Relaxed crystal structures

Ca3Mn4Bi4Te (R-3m), relaxed in r2SCAN+rVV10:
{"group": "R-3m", "cell": {"a": 4.576, "c": 56.407}, "sites": [["Ca", "3a", 0, 0, 0], ["Ca", "6c", 0, 0, 0.1348], ["Mn", "6c", 0, 0, 0.2815], ["Mn", "6c", 0, 0, 0.416], ["Bi", "6c", 0, 0, 0.3667], ["Bi", "6c", 0, 0, 0.2322], ["Te", "3b", 0, 0, 0.5]]}

BiZn2Mn2GaTe4 (Imm2), relaxed in r2SCAN+rVV10:
{"group": "Imm2", "cell": {"a": 4.373, "b": 22.059, "c": 6.204}, "sites": [["Ga", "2a", 0, 0, 0], ["Bi", "2b", 0.5, 0, 0.2506], ["Zn", "4d", 0.5, 0.0987, 0.4987], ["Te", "4d", 0, 0.0987, 0.7469], ["Mn", "4d", 0, 0.1974, 0.0137], ["Te", "4d", 0.5, 0.2001, 0.2704]]}

BiZn2Mn2GaTe4 (Pmn21), relaxed in r2SCAN+rVV10:
{"group": "Pmn2_1", "cell": {"a": 4.379, "b": 22.092, "c": 6.179}, "sites": [["Mn", "2a", 0, 0.0506, 0.015], ["Te", "2a", 0, 0.9484, 0.772], ["Mn", "2a", 0, 0.8457, 0.013], ["Te", "2a", 0, 0.1526, 0.7698], ["Zn", "2a", 0, 0.2537, 0.9988], ["Te", "2a", 0, 0.7468, 0.7467], ["Ga", "2a", 0, 0.6481, 0.0002], ["Bi", "2a", 0, 0.3527, 0.7515], ["Zn", "2a", 0, 0.452, -0.0009], ["Te", "2a", 0, 0.5493, 0.747]]}

BiCd2Mn2InTe4 (Imm2), relaxed in r2SCAN+rVV10:
{"group": "Imm2", "cell": {"a": 4.596, "b": 22.823, "c": 6.427}, "sites": [["In", "2a", 0, 0, 0], ["Bi", "2b", 0.5, 0, 0.2587], ["Cd", "4d", 0.5, 0.1054, 0.4928], ["Te", "4d", 0, 0.1051, 0.7557], ["Mn", "4d", 0, 0.2015, 0.0077], ["Te", "4d", 0.5, 0.2068, 0.238]]}

Bi2Cd2Mn3In4Te8 (Pmm2), relaxed in r2SCAN+rVV10:
{"group": "Pmm2", "cell": {"a": 4.546, "b": 22.692, "c": 6.393}, "sites": [["Mn", "1a", 0, 0, 0], ["Te", "1c", 0.5, 0, 0.2377], ["Mn", "2h", 0.5, 0.0957, 0.4985], ["Te", "2g", 0, 0.0932, 0.7351], ["Cd", "2g", 0, 0.1946, 0.9913], ["Te", "2h", 0.5, 0.195, 0.2558], ["In", "2h", 0.5, 0.306, 0.4783], ["Bi", "2g", 0, 0.2987, 0.745], ["In", "2g", 0, 0.4074, -0.0242], ["Te", "2h", 0.5, 0.4123, 0.2525], ["Te", "1b", 0, 0.5, 0.7027]]}

Bi2Zn2Mn3In4Te8 (Pmm2), relaxed in r2SCAN+rVV10:
{"group": "Pmm2", "cell": {"a": 4.47, "b": 22.342, "c": 6.313}, "sites": [["Mn", "1a", 0, 0, 0], ["Te", "1c", 0.5, 0, 0.2478], ["Mn", "2h", 0.5, 0.0994, 0.4986], ["Te", "2g", 0, 0.0985, 0.7452], ["Zn", "2g", 0, 0.1944, 0.9913], ["Te", "2h", 0.5, 0.1946, 0.2257], ["In", "2h", 0.5, 0.3024, 0.4778], ["Bi", "2g", 0, 0.2935, 0.7533], ["In", "2g", 0, 0.4056, 0.9776], ["Te", "2h", 0.5, 0.412, 0.2616], ["Te", "1b", 0, 0.5, 0.7022]]}

Bi2Cd2Mn3In2Ga2Te8 (Pmm2), relaxed in r2SCAN+rVV10:
{"group": "Pmm2", "cell": {"a": 4.461, "b": 22.358, "c": 6.396}, "sites": [["Mn", "1a", 0, 0, 0], ["Te", "1c", 0.5, 0, 0.244], ["Mn", "2h", 0.5, 0.098, 0.4984], ["Te", "2g", 0, 0.0961, 0.7397], ["Cd", "2g", 0, 0.2009, 0.9865], ["Te", "2h", 0.5, 0.1986, 0.2577], ["In", "2h", 0.5, 0.3122, 0.4697], ["Bi", "2g", 0, 0.3073, 0.7435], ["Ga", "2g", 0, 0.4103, 0.9646], ["Te", "2h", 0.5, 0.4144, 0.2151], ["Te", "1b", 0, 0.5, 0.7151]]}

Bi2Zn2Mn3In4Te7Se (Pmm2), relaxed in r2SCAN+rVV10:
{"group": "Pmm2", "cell": {"a": 4.468, "b": 22.176, "c": 6.278}, "sites": [["Mn", "1a", 0, 0, 0], ["Te", "1c", 0.5, 0, 0.2486], ["Mn", "2h", 0.5, 0.1002, 0.4997], ["Te", "2g", 0, 0.0998, 0.7467], ["Zn", "2g", 0, 0.1969, 0.9921], ["Te", "2h", 0.5, 0.1961, 0.2269], ["In", "2h", 0.5, 0.3047, 0.4781], ["Bi", "2g", 0, 0.2972, 0.7555], ["In", "2g", 0, 0.4106, 0.9786], ["Te", "2h", 0.5, 0.4157, 0.2654], ["Se", "1b", 0, 0.5, 0.7254]]}

BiZn2Mn2GaTe4 (R3m), relaxed in r2SCAN+rVV10:
{"group": "R3m", "cell": {"a": 4.378, "c": 54.032}, "sites": [["Ga", "3a", 0, 0, 0], ["Bi", "3a", 0, 0, 0.3503], ["Zn", "3a", 0, 0, 0.4005], ["Te", "3a", 0, 0, 0.7498], ["Mn", "3a", 0, 0, 0.8], ["Te", "3a", 0, 0, 0.1512], ["Mn", "3a", 0, 0, 0.2013], ["Te", "3a", 0, 0, 0.5524], ["Zn", "3a", 0, 0, 0.6012], ["Te", "3a", 0, 0, 0.9501]]}

BiZn2Mn2AlTe4 (R3m), relaxed in r2SCAN+rVV10:
{"group": "R3m", "cell": {"a": 4.386, "c": 53.983}, "sites": [["Al", "3a", 0, 0, 0], ["Bi", "3a", 0, 0, 0.3504], ["Zn", "3a", 0, 0, 0.4005], ["Te", "3a", 0, 0, 0.7499], ["Mn", "3a", 0, 0, 0.8], ["Te", "3a", 0, 0, 0.1513], ["Mn", "3a", 0, 0, 0.2013], ["Te", "3a", 0, 0, 0.5524], ["Zn", "3a", 0, 0, 0.6011], ["Te", "3a", 0, 0, 0.9501]]}

Bi2Zn2Mn3In4Te8 (C2), relaxed in r2SCAN+rVV10:
{"group": "C2", "cell": {"a": 31.211, "b": 6.309, "c": 6.352, "beta": 89.83}, "sites": [["Mn", "2a", 0, 0, 0], ["Te", "4c", 0.0426, 0.2731, 0.2615], ["Te", "4c", 0.0428, 0.7375, 0.7297], ["In", "4c", 0.098, 0.4879, -0.0186], ["In", "4c", 0.097, 0.0226, 0.515], ["Bi", "4c", 0.1593, 0.259, 0.7397], ["Te", "4c", 0.1495, 0.7606, 0.2447], ["Zn", "4c", 0.1994, -0.0033, 0.0024], ["Mn", "4c", 0.2052, 0.5276, 0.476], ["Te", "4c", 0.2498, 0.2507, 0.2333]]}

Bi2Zn2Mn3In4Te8 (P-3m1), relaxed in r2SCAN+rVV10:
{"group": "P-3m1", "cell": {"a": 4.452, "c": 35.984}, "sites": [["Mn", "1a", 0, 0, 0], ["Te", "2d", "1/3", "2/3", 0.0389], ["In", "2d", "1/3", "2/3", 0.115], ["Bi", "2d", "1/3", "2/3", 0.8524], ["In", "2d", "1/3", "2/3", 0.7735], ["Te", "2c", 0, 0, 0.2623], ["Te", "2d", "1/3", "2/3", 0.3518], ["Zn", "2d", "1/3", "2/3", 0.6231], ["Mn", "2d", "1/3", "2/3", 0.4287], ["Te", "2d", "1/3", "2/3", 0.5468]]}
